Relaxed structures from a DFT study of an adlayer of Cp on Ru(0001)

They can include metastable forms and reference structures, such as a clean host or a free molecule. Learned potentials proposed many of the starting structures, and made any amorphous part.

A slab (C5H5Ru64), relaxed in rev-vdW-DF2 with the first 32 atoms held:
74
Lattice="10.8425 0 0 -5.4212 9.3898 0 0 0 22.5" pbc="T T F"
Ru 0 1.565 6
Ru 2.711 1.565 6
Ru 5.421 1.565 6
Ru 8.132 1.565 6
Ru -1.355 3.912 6
Ru 1.355 3.912 6
Ru 4.066 3.912 6
Ru 6.777 3.912 6
Ru -2.711 6.26 6
Ru 0 6.26 6
Ru 2.711 6.26 6
Ru 5.421 6.26 6
Ru -4.066 8.607 6
Ru -1.355 8.607 6
Ru 1.355 8.607 6
Ru 4.066 8.607 6
Ru 1.355 0.783 8.138
Ru 4.066 0.783 8.138
Ru 6.777 0.783 8.138
Ru 9.487 0.783 8.138
Ru 0 3.13 8.138
Ru 2.711 3.13 8.138
Ru 5.421 3.13 8.138
Ru 8.132 3.13 8.138
Ru -1.355 5.477 8.138
Ru 1.355 5.477 8.138
Ru 4.066 5.477 8.138
Ru 6.777 5.477 8.138
Ru -2.711 7.825 8.138
Ru 0 7.825 8.138
Ru 2.711 7.825 8.138
Ru 5.421 7.825 8.138
Ru 0.006 1.558 10.279
Ru 2.721 1.562 10.279
Ru 5.429 1.559 10.263
Ru 8.135 1.563 10.276
Ru -1.353 3.905 10.259
Ru 1.36 3.909 10.267
Ru 4.071 3.91 10.263
Ru 6.787 3.91 10.263
Ru -2.702 6.251 10.265
Ru 0.002 6.258 10.253
Ru 2.72 6.261 10.263
Ru 5.43 6.252 10.279
Ru -4.061 8.604 10.28
Ru -1.343 8.602 10.267
Ru 1.367 8.609 10.26
Ru 4.076 8.606 10.279
Ru 1.364 0.786 12.332
Ru 4.066 0.799 12.327
Ru 6.783 0.813 12.327
Ru 9.487 0.781 12.336
Ru -0.011 3.091 12.323
Ru 2.73 3.109 12.325
Ru 5.419 3.13 12.335
Ru 8.113 3.112 12.328
Ru 1.373 5.462 12.336
Ru 4.097 5.469 12.326
Ru 6.763 5.468 12.328
Ru -2.736 7.834 12.316
Ru 5.421 7.815 12.334
Ru 2.745 7.854 12.33
Ru -1.358 5.475 12.413
Ru -0.003 7.834 12.384
C -0.335 5.082 14.513
C 1.052 5.558 14.468
C -1.218 6.211 14.548
C 0.987 7.015 14.466
C -0.39 7.435 14.523
H 1.826 7.649 14.768
H -0.607 4.084 14.864
H 1.866 5.018 14.954
H -2.218 6.185 14.979
H -0.709 8.371 14.982

A slab (C5H5Ru64), relaxed in rev-vdW-DF2 with the first 32 atoms held:
74
Lattice="10.8425 0 0 -5.4212 9.3898 0 0 0 22.5" pbc="T T F"
Ru 0 1.565 6
Ru 2.711 1.565 6
Ru 5.421 1.565 6
Ru 8.132 1.565 6
Ru -1.355 3.912 6
Ru 1.355 3.912 6
Ru 4.066 3.912 6
Ru 6.777 3.912 6
Ru -2.711 6.26 6
Ru 0 6.26 6
Ru 2.711 6.26 6
Ru 5.421 6.26 6
Ru -4.066 8.607 6
Ru -1.355 8.607 6
Ru 1.355 8.607 6
Ru 4.066 8.607 6
Ru 1.355 0.783 8.138
Ru 4.066 0.783 8.138
Ru 6.777 0.783 8.138
Ru 9.487 0.783 8.138
Ru 0 3.13 8.138
Ru 2.711 3.13 8.138
Ru 5.421 3.13 8.138
Ru 8.132 3.13 8.138
Ru -1.355 5.477 8.138
Ru 1.355 5.477 8.138
Ru 4.066 5.477 8.138
Ru 6.777 5.477 8.138
Ru -2.711 7.825 8.138
Ru 0 7.825 8.138
Ru 2.711 7.825 8.138
Ru 5.421 7.825 8.138
Ru 0.005 1.569 10.245
Ru 2.722 1.564 10.26
Ru 5.428 1.553 10.277
Ru 8.135 1.562 10.27
Ru -1.348 3.907 10.268
Ru 1.359 3.907 10.269
Ru 4.068 3.911 10.274
Ru 6.787 3.91 10.273
Ru -2.707 6.257 10.268
Ru 0.006 6.255 10.266
Ru 2.717 6.257 10.271
Ru 5.427 6.254 10.271
Ru -4.058 8.602 10.252
Ru -1.353 8.6 10.271
Ru 1.364 8.601 10.274
Ru 4.071 8.604 10.267
Ru 1.363 0.78 12.342
Ru 4.087 0.777 12.326
Ru 6.754 0.782 12.326
Ru 2.724 3.144 12.325
Ru 5.423 3.124 12.329
Ru 0.003 3.164 12.33
Ru 8.115 3.15 12.325
Ru 4.059 5.447 12.326
Ru 6.788 5.445 12.325
Ru -1.356 5.473 12.332
Ru 1.35 5.47 12.332
Ru -2.682 7.804 12.326
Ru -0.005 7.82 12.333
Ru 2.69 7.804 12.326
Ru 9.474 0.781 12.389
Ru 5.418 7.8 12.41
C 9.544 0.165 14.514
C 1.05 0.48 14.463
C -0.25 1.149 14.474
C 4.771 8.225 14.529
C -4.652 8.426 14.503
H -0.38 2.184 14.801
H -3.929 7.695 14.87
H 8.569 0.347 14.966
H 1.911 0.907 14.982
H 4.293 7.342 14.954

A slab (C10H10Ru64), relaxed in rev-vdW-DF2 with the first 32 atoms held:
84
Lattice="10.8425 0 0 -5.4212 9.3898 0 0 0 22.5" pbc="T T F"
Ru 0 1.565 6
Ru 2.711 1.565 6
Ru 5.421 1.565 6
Ru 8.132 1.565 6
Ru -1.355 3.912 6
Ru 1.355 3.912 6
Ru 4.066 3.912 6
Ru 6.777 3.912 6
Ru -2.711 6.26 6
Ru 0 6.26 6
Ru 2.711 6.26 6
Ru 5.421 6.26 6
Ru -4.066 8.607 6
Ru -1.355 8.607 6
Ru 1.355 8.607 6
Ru 4.066 8.607 6
Ru 1.355 0.783 8.138
Ru 4.066 0.783 8.138
Ru 6.777 0.783 8.138
Ru 9.487 0.783 8.138
Ru 0 3.13 8.138
Ru 2.711 3.13 8.138
Ru 5.421 3.13 8.138
Ru 8.132 3.13 8.138
Ru -1.355 5.477 8.138
Ru 1.355 5.477 8.138
Ru 4.066 5.477 8.138
Ru 6.777 5.477 8.138
Ru -2.711 7.825 8.138
Ru 0 7.825 8.138
Ru 2.711 7.825 8.138
Ru 5.421 7.825 8.138
Ru 5.427 1.546 10.267
Ru 0.005 1.558 10.265
Ru 2.725 1.566 10.267
Ru 8.13 1.563 10.283
Ru -1.353 3.904 10.26
Ru 1.36 3.902 10.261
Ru 4.06 3.915 10.267
Ru 6.789 3.911 10.265
Ru 5.425 6.248 10.281
Ru -2.709 6.255 10.259
Ru 0.005 6.258 10.259
Ru 2.712 6.254 10.266
Ru -4.063 8.604 10.265
Ru -1.356 8.606 10.26
Ru 1.359 8.602 10.266
Ru 4.069 8.602 10.28
Ru 4.079 0.807 12.32
Ru 6.749 0.808 12.32
Ru 0.014 3.122 12.31
Ru 2.745 3.124 12.319
Ru 5.423 3.128 12.329
Ru 8.094 3.135 12.319
Ru 4.075 5.432 12.318
Ru 6.764 5.438 12.319
Ru -1.369 5.468 12.346
Ru -2.703 7.836 12.309
Ru 2.712 7.82 12.307
Ru 1.36 0.78 12.351
Ru 9.46 0.791 12.411
Ru 1.359 5.462 12.415
Ru -0.009 7.833 12.422
Ru 5.419 7.787 12.411
C 9.415 0.02 14.501
C 0.899 0.512 14.462
C -0.458 1.085 14.482
C 0.363 5.118 14.488
C -0.985 5.706 14.461
C 1.344 6.169 14.531
C -0.79 7.166 14.498
C 0.618 7.457 14.537
C 4.737 8.129 14.503
C -4.701 8.44 14.483
H -0.671 2.083 14.869
H 0.562 4.111 14.86
H -3.939 7.759 14.866
H -1.545 7.854 14.879
H 8.429 0.131 14.953
H 1.711 0.983 15.024
H -1.81 5.239 15.007
H 2.328 6.044 14.984
H 4.341 7.218 14.954
H 1.024 8.363 14.987

A slab (C10H10Ru64), relaxed in rev-vdW-DF2 with the first 32 atoms held:
84
Lattice="10.8425 0 0 -5.4212 9.3898 0 0 0 22.5" pbc="T T F"
Ru 0 1.565 6
Ru 2.711 1.565 6
Ru 5.421 1.565 6
Ru 8.132 1.565 6
Ru -1.355 3.912 6
Ru 1.355 3.912 6
Ru 4.066 3.912 6
Ru 6.777 3.912 6
Ru -2.711 6.26 6
Ru 0 6.26 6
Ru 2.711 6.26 6
Ru 5.421 6.26 6
Ru -4.066 8.607 6
Ru -1.355 8.607 6
Ru 1.355 8.607 6
Ru 4.066 8.607 6
Ru 1.355 0.783 8.138
Ru 4.066 0.783 8.138
Ru 6.777 0.783 8.138
Ru 9.487 0.783 8.138
Ru 0 3.13 8.138
Ru 2.711 3.13 8.138
Ru 5.421 3.13 8.138
Ru 8.132 3.13 8.138
Ru -1.355 5.477 8.138
Ru 1.355 5.477 8.138
Ru 4.066 5.477 8.138
Ru 6.777 5.477 8.138
Ru -2.711 7.825 8.138
Ru 0 7.825 8.138
Ru 2.711 7.825 8.138
Ru 5.421 7.825 8.138
Ru 1.367 3.905 10.234
Ru 0.001 1.562 10.267
Ru 2.715 1.563 10.267
Ru 5.427 1.559 10.277
Ru 8.13 1.567 10.283
Ru -1.352 3.91 10.266
Ru 4.069 3.911 10.272
Ru 6.784 3.907 10.284
Ru -2.701 6.258 10.275
Ru 0.002 6.261 10.255
Ru 2.72 6.26 10.252
Ru 5.425 6.256 10.273
Ru -4.058 8.6 10.254
Ru -1.351 8.598 10.269
Ru 1.357 8.601 10.276
Ru 4.058 8.609 10.267
Ru 1.372 0.783 12.331
Ru 4.098 0.796 12.319
Ru 6.776 0.77 12.336
Ru 9.437 0.772 12.325
Ru 2.75 3.13 12.323
Ru 5.408 3.132 12.331
Ru 8.112 3.11 12.327
Ru 6.754 5.447 12.312
Ru 4.08 5.46 12.315
Ru 0.015 7.846 12.321
Ru 2.685 7.829 12.314
Ru -0.013 3.132 12.351
Ru -1.355 5.48 12.414
Ru 1.368 5.483 12.352
Ru -2.734 7.833 12.417
Ru 5.402 7.812 12.363
C 1.034 4.079 14.436
C -5.253 9.116 14.433
C 1.443 0.436 14.457
C -0.293 3.494 14.475
C -1.247 4.62 14.518
C 0.935 5.524 14.476
C -0.502 5.847 14.512
C -3.556 7.502 14.538
C 5.826 7.696 14.504
C -2.931 8.792 14.522
H 10.058 0.187 14.721
H 1.945 3.545 14.729
H -2.251 4.51 14.931
H -0.871 6.79 14.916
H -1.932 8.999 14.91
H 1.559 1.384 14.985
H -0.501 2.55 14.981
H 1.683 6.147 14.967
H -3.103 6.608 14.964
H 5.128 6.992 14.96

A slab (C10H10Ru64), relaxed in rev-vdW-DF2 with the first 32 atoms held:
84
Lattice="10.8425 0 0 -5.4212 9.3898 0 0 0 22.5" pbc="T T F"
Ru 0 1.565 6
Ru 2.711 1.565 6
Ru 5.421 1.565 6
Ru 8.132 1.565 6
Ru -1.355 3.912 6
Ru 1.355 3.912 6
Ru 4.066 3.912 6
Ru 6.777 3.912 6
Ru -2.711 6.26 6
Ru 0 6.26 6
Ru 2.711 6.26 6
Ru 5.421 6.26 6
Ru -4.066 8.607 6
Ru -1.355 8.607 6
Ru 1.355 8.607 6
Ru 4.066 8.607 6
Ru 1.355 0.783 8.138
Ru 4.066 0.783 8.138
Ru 6.777 0.783 8.138
Ru 9.487 0.783 8.138
Ru 0 3.13 8.138
Ru 2.711 3.13 8.138
Ru 5.421 3.13 8.138
Ru 8.132 3.13 8.138
Ru -1.355 5.477 8.138
Ru 1.355 5.477 8.138
Ru 4.066 5.477 8.138
Ru 6.777 5.477 8.138
Ru -2.711 7.825 8.138
Ru 0 7.825 8.138
Ru 2.711 7.825 8.138
Ru 5.421 7.825 8.138
Ru 0.006 1.565 10.28
Ru 2.723 1.568 10.281
Ru 5.429 1.555 10.264
Ru 8.132 1.568 10.283
Ru -1.349 3.911 10.267
Ru 1.361 3.914 10.266
Ru 4.061 3.916 10.267
Ru 6.796 3.917 10.267
Ru 5.427 6.247 10.267
Ru -2.71 6.261 10.26
Ru 0.005 6.256 10.259
Ru 2.722 6.261 10.261
Ru -4.062 8.606 10.265
Ru -1.35 8.609 10.26
Ru 1.364 8.609 10.26
Ru 4.074 8.607 10.265
Ru 4.094 0.814 12.319
Ru 6.754 0.813 12.319
Ru 0.005 3.13 12.307
Ru 2.755 3.144 12.318
Ru 5.424 3.129 12.329
Ru 8.096 3.141 12.32
Ru 4.088 5.45 12.319
Ru 6.761 5.454 12.32
Ru -2.716 7.812 12.309
Ru 0.002 7.842 12.346
Ru 2.724 7.816 12.31
Ru 1.388 0.804 12.411
Ru 9.468 0.801 12.41
Ru -1.367 5.481 12.42
Ru 1.37 5.482 12.417
Ru 5.426 7.822 12.352
C 0.752 1.228 14.502
C 10.113 1.226 14.5
C -0.736 5.134 14.536
C 0.742 5.143 14.532
C -1.181 6.501 14.495
C 1.169 6.516 14.49
C -0.011 7.394 14.461
C 5.437 8.357 14.462
C -4.232 9.247 14.483
C 4.26 9.242 14.482
H -2.155 6.816 14.874
H 2.141 6.843 14.863
H -3.259 8.932 14.868
H 3.289 8.923 14.868
H 1.34 2.029 14.952
H 9.522 2.022 14.953
H -1.321 4.333 14.987
H 1.339 4.351 14.986
H 5.438 7.419 15.024
H -0.015 8.343 15.005

A slab (C10H10Ru64), relaxed in rev-vdW-DF2 with the first 32 atoms held:
84
Lattice="10.8425 0 0 -5.4212 9.3898 0 0 0 22.5" pbc="T T F"
Ru 0 1.565 6
Ru 2.711 1.565 6
Ru 5.421 1.565 6
Ru 8.132 1.565 6
Ru -1.355 3.912 6
Ru 1.355 3.912 6
Ru 4.066 3.912 6
Ru 6.777 3.912 6
Ru -2.711 6.26 6
Ru 0 6.26 6
Ru 2.711 6.26 6
Ru 5.421 6.26 6
Ru -4.066 8.607 6
Ru -1.355 8.607 6
Ru 1.355 8.607 6
Ru 4.066 8.607 6
Ru 1.355 0.783 8.138
Ru 4.066 0.783 8.138
Ru 6.777 0.783 8.138
Ru 9.487 0.783 8.138
Ru 0 3.13 8.138
Ru 2.711 3.13 8.138
Ru 5.421 3.13 8.138
Ru 8.132 3.13 8.138
Ru -1.355 5.477 8.138
Ru 1.355 5.477 8.138
Ru 4.066 5.477 8.138
Ru 6.777 5.477 8.138
Ru -2.711 7.825 8.138
Ru 0 7.825 8.138
Ru 2.711 7.825 8.138
Ru 5.421 7.825 8.138
Ru 0.006 1.565 10.28
Ru 2.723 1.568 10.281
Ru 5.429 1.555 10.264
Ru 8.132 1.568 10.283
Ru -1.349 3.912 10.268
Ru 1.361 3.913 10.266
Ru 4.061 3.916 10.267
Ru 6.796 3.917 10.267
Ru 5.427 6.247 10.267
Ru -2.711 6.261 10.26
Ru 0.004 6.256 10.259
Ru 2.722 6.261 10.261
Ru -4.062 8.606 10.265
Ru -1.351 8.609 10.259
Ru 1.363 8.609 10.261
Ru 4.074 8.606 10.265
Ru 4.094 0.813 12.319
Ru 6.754 0.813 12.319
Ru 0.006 3.13 12.307
Ru 2.755 3.144 12.318
Ru 5.425 3.129 12.329
Ru 8.096 3.141 12.32
Ru 4.088 5.45 12.319
Ru 6.761 5.454 12.321
Ru -2.717 7.812 12.309
Ru 0.004 7.842 12.345
Ru 2.724 7.816 12.31
Ru 1.388 0.804 12.412
Ru 9.467 0.801 12.409
Ru -1.367 5.481 12.418
Ru 1.371 5.482 12.418
Ru 5.427 7.822 12.351
C 0.742 1.23 14.503
C 10.104 1.221 14.5
C -0.747 5.146 14.534
C 0.732 5.133 14.533
C -1.17 6.519 14.492
C 1.18 6.499 14.492
C 0.013 7.395 14.46
C 5.438 8.356 14.461
C 4.257 9.235 14.48
C -4.234 9.252 14.485
H -2.14 6.85 14.866
H 2.156 6.811 14.87
H -3.261 8.942 14.871
H 3.288 8.911 14.864
H 1.327 2.034 14.953
H 9.508 2.015 14.953
H 1.316 4.33 14.985
H -1.344 4.355 14.988
H 5.444 7.418 15.024
H 0.021 8.344 15.005

A slab (C15H15Ru64), relaxed in rev-vdW-DF2 with the first 32 atoms held:
94
Lattice="10.8425 0 0 -5.4212 9.3898 0 0 0 22.5" pbc="T T F"
Ru 0 1.565 6
Ru 2.711 1.565 6
Ru 5.421 1.565 6
Ru 8.132 1.565 6
Ru -1.355 3.912 6
Ru 1.355 3.912 6
Ru 4.066 3.912 6
Ru 6.777 3.912 6
Ru -2.711 6.26 6
Ru 0 6.26 6
Ru 2.711 6.26 6
Ru 5.421 6.26 6
Ru -4.066 8.607 6
Ru -1.355 8.607 6
Ru 1.355 8.607 6
Ru 4.066 8.607 6
Ru 1.355 0.783 8.138
Ru 4.066 0.783 8.138
Ru 6.777 0.783 8.138
Ru 9.487 0.783 8.138
Ru 0 3.13 8.138
Ru 2.711 3.13 8.138
Ru 5.421 3.13 8.138
Ru 8.132 3.13 8.138
Ru -1.355 5.477 8.138
Ru 1.355 5.477 8.138
Ru 4.066 5.477 8.138
Ru 6.777 5.477 8.138
Ru -2.711 7.825 8.138
Ru 0 7.825 8.138
Ru 2.711 7.825 8.138
Ru 5.421 7.825 8.138
Ru 5.435 6.258 10.25
Ru 0.011 1.561 10.268
Ru 2.708 1.565 10.275
Ru 5.419 1.553 10.275
Ru 8.138 1.563 10.271
Ru -1.35 3.901 10.273
Ru 1.363 3.911 10.287
Ru 4.066 3.903 10.261
Ru 6.771 3.903 10.265
Ru -2.704 6.23 10.258
Ru 0.002 6.254 10.278
Ru 2.715 6.257 10.252
Ru -4.068 8.611 10.258
Ru -1.351 8.607 10.251
Ru 1.354 8.607 10.27
Ru 4.074 8.598 10.268
Ru 1.349 0.751 12.315
Ru -0.001 3.119 12.304
Ru 5.424 3.144 12.308
Ru -1.387 5.456 12.311
Ru 4.082 5.478 12.338
Ru 6.753 5.459 12.299
Ru -2.74 7.764 12.35
Ru 2.725 7.811 12.305
Ru 5.425 7.81 12.296
Ru 4.066 0.756 12.385
Ru 6.808 0.775 12.359
Ru 9.515 0.757 12.409
Ru 2.704 3.125 12.428
Ru 8.121 3.147 12.425
Ru 1.341 5.487 12.386
Ru -0.011 7.854 12.351
C 3.708 5.225 14.45
C 2.402 5.891 14.434
C -1.711 7.284 14.42
C -0.555 8.187 14.443
C 2.861 0.061 14.475
C 4.297 0.175 14.493
C 8.771 0.491 14.497
C 7.375 0.967 14.459
C 9.655 1.624 14.503
C 7.447 2.44 14.492
C 8.829 2.85 14.514
C 2.005 3.574 14.512
C 3.43 3.779 14.489
C 1.351 4.903 14.494
C -2.931 8.045 14.493
H -1.653 6.232 14.723
H 2.194 0.85 14.827
H 2.269 6.923 14.771
H -0.187 1.589 14.933
H 4.141 3.063 14.904
H 6.64 3.056 14.892
H -3.884 7.678 14.876
H 3.628 8.913 14.919
H 4.789 0.994 15.015
H 1.537 2.722 15.004
H -1.671 3.776 14.977
H 0.393 5.086 14.983
H 4.547 5.651 15.007
H 6.641 0.451 15.079
H 0.313 7.924 15.058

A slab (C15H15Ru64), relaxed in rev-vdW-DF2 with the first 32 atoms held:
94
Lattice="10.8425 0 0 -5.4212 9.3898 0 0 0 22.5" pbc="T T F"
Ru 0 1.565 6
Ru 2.711 1.565 6
Ru 5.421 1.565 6
Ru 8.132 1.565 6
Ru -1.355 3.912 6
Ru 1.355 3.912 6
Ru 4.066 3.912 6
Ru 6.777 3.912 6
Ru -2.711 6.26 6
Ru 0 6.26 6
Ru 2.711 6.26 6
Ru 5.421 6.26 6
Ru -4.066 8.607 6
Ru -1.355 8.607 6
Ru 1.355 8.607 6
Ru 4.066 8.607 6
Ru 1.355 0.783 8.138
Ru 4.066 0.783 8.138
Ru 6.777 0.783 8.138
Ru 9.487 0.783 8.138
Ru 0 3.13 8.138
Ru 2.711 3.13 8.138
Ru 5.421 3.13 8.138
Ru 8.132 3.13 8.138
Ru -1.355 5.477 8.138
Ru 1.355 5.477 8.138
Ru 4.066 5.477 8.138
Ru 6.777 5.477 8.138
Ru -2.711 7.825 8.138
Ru 0 7.825 8.138
Ru 2.711 7.825 8.138
Ru 5.421 7.825 8.138
Ru 6.796 3.917 10.24
Ru -0.002 1.565 10.265
Ru 2.722 1.572 10.274
Ru 5.43 1.551 10.255
Ru 8.131 1.567 10.27
Ru -1.351 3.912 10.278
Ru 1.366 3.913 10.273
Ru 4.065 3.911 10.256
Ru -2.715 6.268 10.268
Ru 0.008 6.256 10.254
Ru 2.716 6.256 10.282
Ru 5.419 6.258 10.281
Ru -4.074 8.612 10.28
Ru -1.361 8.614 10.262
Ru 1.363 8.606 10.263
Ru 4.069 8.599 10.261
Ru 4.091 0.783 12.295
Ru 6.781 0.765 12.299
Ru 0.007 3.121 12.306
Ru 8.126 3.124 12.307
Ru 2.727 3.157 12.312
Ru -1.367 5.466 12.345
Ru -2.718 7.839 12.314
Ru 2.709 7.837 12.305
Ru 0.01 7.851 12.34
Ru 1.408 0.834 12.406
Ru 9.466 0.799 12.399
Ru 5.443 3.077 12.365
Ru 4.049 5.448 12.412
Ru 1.323 5.498 12.433
Ru 6.745 5.465 12.354
Ru 5.447 7.864 12.377
C 6.231 3.695 14.44
C -1.162 6.866 14.416
C 1.35 0.155 14.493
C 10.072 1.212 14.464
C 0.695 1.437 14.461
C 4.894 3.154 14.466
C 3.962 4.293 14.463
C 0.445 5.164 14.528
C 6.176 5.163 14.453
C -1.005 5.426 14.48
C 4.733 5.508 14.501
C 1.14 6.422 14.524
C 0.143 7.506 14.471
C 5.747 8.486 14.464
C 4.446 9.165 14.457
H -2.087 7.372 14.712
H 7.106 3.133 14.781
H 3.538 8.701 14.85
H 2.333 0.01 14.944
H 4.635 2.183 14.889
H 1.152 2.326 14.896
H 2.959 4.226 14.887
H 9.385 1.897 14.966
H 0.846 4.26 14.984
H -1.728 4.779 14.98
H 4.357 6.405 14.989
H 2.13 6.559 14.961
H 0.298 8.462 14.976
H 6.901 5.721 15.057
H 5.901 7.593 15.071

A slab (C15H15Ru64), relaxed in rev-vdW-DF2 with the first 32 atoms held:
94
Lattice="10.8425 0 0 -5.4212 9.3898 0 0 0 22.5" pbc="T T F"
Ru 0 1.565 6
Ru 2.711 1.565 6
Ru 5.421 1.565 6
Ru 8.132 1.565 6
Ru -1.355 3.912 6
Ru 1.355 3.912 6
Ru 4.066 3.912 6
Ru 6.777 3.912 6
Ru -2.711 6.26 6
Ru 0 6.26 6
Ru 2.711 6.26 6
Ru 5.421 6.26 6
Ru -4.066 8.607 6
Ru -1.355 8.607 6
Ru 1.355 8.607 6
Ru 4.066 8.607 6
Ru 1.355 0.783 8.138
Ru 4.066 0.783 8.138
Ru 6.777 0.783 8.138
Ru 9.487 0.783 8.138
Ru 0 3.13 8.138
Ru 2.711 3.13 8.138
Ru 5.421 3.13 8.138
Ru 8.132 3.13 8.138
Ru -1.355 5.477 8.138
Ru 1.355 5.477 8.138
Ru 4.066 5.477 8.138
Ru 6.777 5.477 8.138
Ru -2.711 7.825 8.138
Ru 0 7.825 8.138
Ru 2.711 7.825 8.138
Ru 5.421 7.825 8.138
Ru 6.775 3.909 10.249
Ru 2.714 6.26 10.248
Ru 0.002 1.565 10.289
Ru 2.719 1.553 10.271
Ru 5.435 1.558 10.265
Ru 8.145 1.557 10.259
Ru -1.347 3.907 10.252
Ru 1.363 3.905 10.275
Ru 4.069 3.887 10.261
Ru -2.706 6.25 10.266
Ru 0.014 6.257 10.272
Ru 5.437 6.266 10.261
Ru -4.061 8.606 10.266
Ru -1.353 8.605 10.273
Ru 1.369 8.595 10.275
Ru 4.078 8.606 10.277
Ru 1.366 0.774 12.3
Ru 6.782 0.798 12.305
Ru 2.744 3.107 12.311
Ru 5.449 3.119 12.297
Ru 8.122 3.132 12.335
Ru 4.11 5.429 12.336
Ru -1.368 5.464 12.304
Ru 6.782 5.458 12.296
Ru 5.442 7.805 12.315
Ru 4.087 0.8 12.424
Ru 9.501 0.774 12.428
Ru 0.023 3.139 12.402
Ru 1.373 5.504 12.354
Ru -2.73 7.797 12.415
Ru -0.019 7.821 12.357
Ru 2.712 7.798 12.38
C 8.51 2.893 14.446
C -1.006 3.526 14.444
C 2.977 4.907 14.414
C 4.736 0.13 14.492
C 3.345 0.502 14.512
C -0.671 1.197 14.516
C 8.753 1.441 14.48
C 0.015 2.51 14.505
C 4.238 5.601 14.487
C 1.877 5.867 14.452
C 3.94 7.019 14.464
C 2.512 7.215 14.491
C -1.957 7.537 14.496
C -0.573 8.049 14.455
C -2.871 8.645 14.507
H 2.866 3.854 14.699
H -0.852 4.549 14.797
H 4.659 7.778 14.783
H 8.016 0.742 14.881
H 5.525 0.766 14.899
H 5.168 5.177 14.868
H -2.206 6.561 14.917
H -3.868 8.588 14.944
H 10.612 0.331 15.011
H 2.977 1.421 14.97
H 0.977 2.662 14.996
H 7.683 3.336 15.007
H 0.986 5.646 15.048
H 2.069 8.055 15.026
H 0.173 7.559 15.083

A slab (C15H15Ru64), relaxed in rev-vdW-DF2 with the first 32 atoms held:
94
Lattice="10.8425 0 0 -5.4212 9.3898 0 0 0 22.5" pbc="T T F"
Ru 0 1.565 6
Ru 2.711 1.565 6
Ru 5.421 1.565 6
Ru 8.132 1.565 6
Ru -1.355 3.912 6
Ru 1.355 3.912 6
Ru 4.066 3.912 6
Ru 6.777 3.912 6
Ru -2.711 6.26 6
Ru 0 6.26 6
Ru 2.711 6.26 6
Ru 5.421 6.26 6
Ru -4.066 8.607 6
Ru -1.355 8.607 6
Ru 1.355 8.607 6
Ru 4.066 8.607 6
Ru 1.355 0.783 8.138
Ru 4.066 0.783 8.138
Ru 6.777 0.783 8.138
Ru 9.487 0.783 8.138
Ru 0 3.13 8.138
Ru 2.711 3.13 8.138
Ru 5.421 3.13 8.138
Ru 8.132 3.13 8.138
Ru -1.355 5.477 8.138
Ru 1.355 5.477 8.138
Ru 4.066 5.477 8.138
Ru 6.777 5.477 8.138
Ru -2.711 7.825 8.138
Ru 0 7.825 8.138
Ru 2.711 7.825 8.138
Ru 5.421 7.825 8.138
Ru 5.424 1.561 10.247
Ru 5.428 6.249 10.249
Ru 0.005 1.558 10.288
Ru 2.709 1.568 10.277
Ru 8.139 1.567 10.279
Ru -1.345 3.911 10.272
Ru 1.361 3.908 10.268
Ru 4.06 3.912 10.262
Ru 6.804 3.919 10.262
Ru -2.706 6.267 10.265
Ru 0.005 6.253 10.272
Ru 2.722 6.259 10.268
Ru -4.058 8.611 10.258
Ru -1.346 8.614 10.274
Ru 1.356 8.61 10.27
Ru 4.072 8.607 10.254
Ru 0.007 3.136 12.303
Ru 2.725 3.156 12.319
Ru 5.448 3.191 12.345
Ru 8.132 3.165 12.315
Ru 4.078 5.487 12.297
Ru 6.779 5.506 12.297
Ru -2.722 7.816 12.307
Ru 2.729 7.82 12.305
Ru 5.426 7.812 12.336
Ru 1.358 0.791 12.423
Ru 4.092 0.787 12.371
Ru 6.744 0.775 12.352
Ru 9.474 0.79 12.399
Ru -1.379 5.474 12.427
Ru 1.389 5.471 12.414
Ru 0.011 7.803 12.356
C 6.169 1.052 14.445
C 6.462 2.485 14.421
C 5.43 8.264 14.447
C 4.226 9.105 14.447
C 4.681 0.941 14.479
C 10.03 1.105 14.502
C 0.668 1.154 14.513
C 4.15 2.285 14.459
C 5.237 3.239 14.499
C 0.731 4.943 14.508
C -0.747 4.988 14.517
C 1.214 6.297 14.494
C -1.141 6.373 14.498
C 0.065 7.222 14.458
C -4.268 9.189 14.479
H 7.433 2.904 14.709
H 3.133 2.535 14.775
H 3.26 8.739 14.804
H 1.292 4.117 14.946
H 5.143 4.259 14.872
H 2.183 6.583 14.907
H -2.09 6.723 14.907
H -3.295 8.892 14.873
H 4.168 0.148 15.025
H 6.794 0.384 15.047
H 9.423 1.868 14.992
H 1.206 1.963 15.008
H -1.347 4.2 14.971
H 5.454 7.324 15.008
H 0.105 8.117 15.08
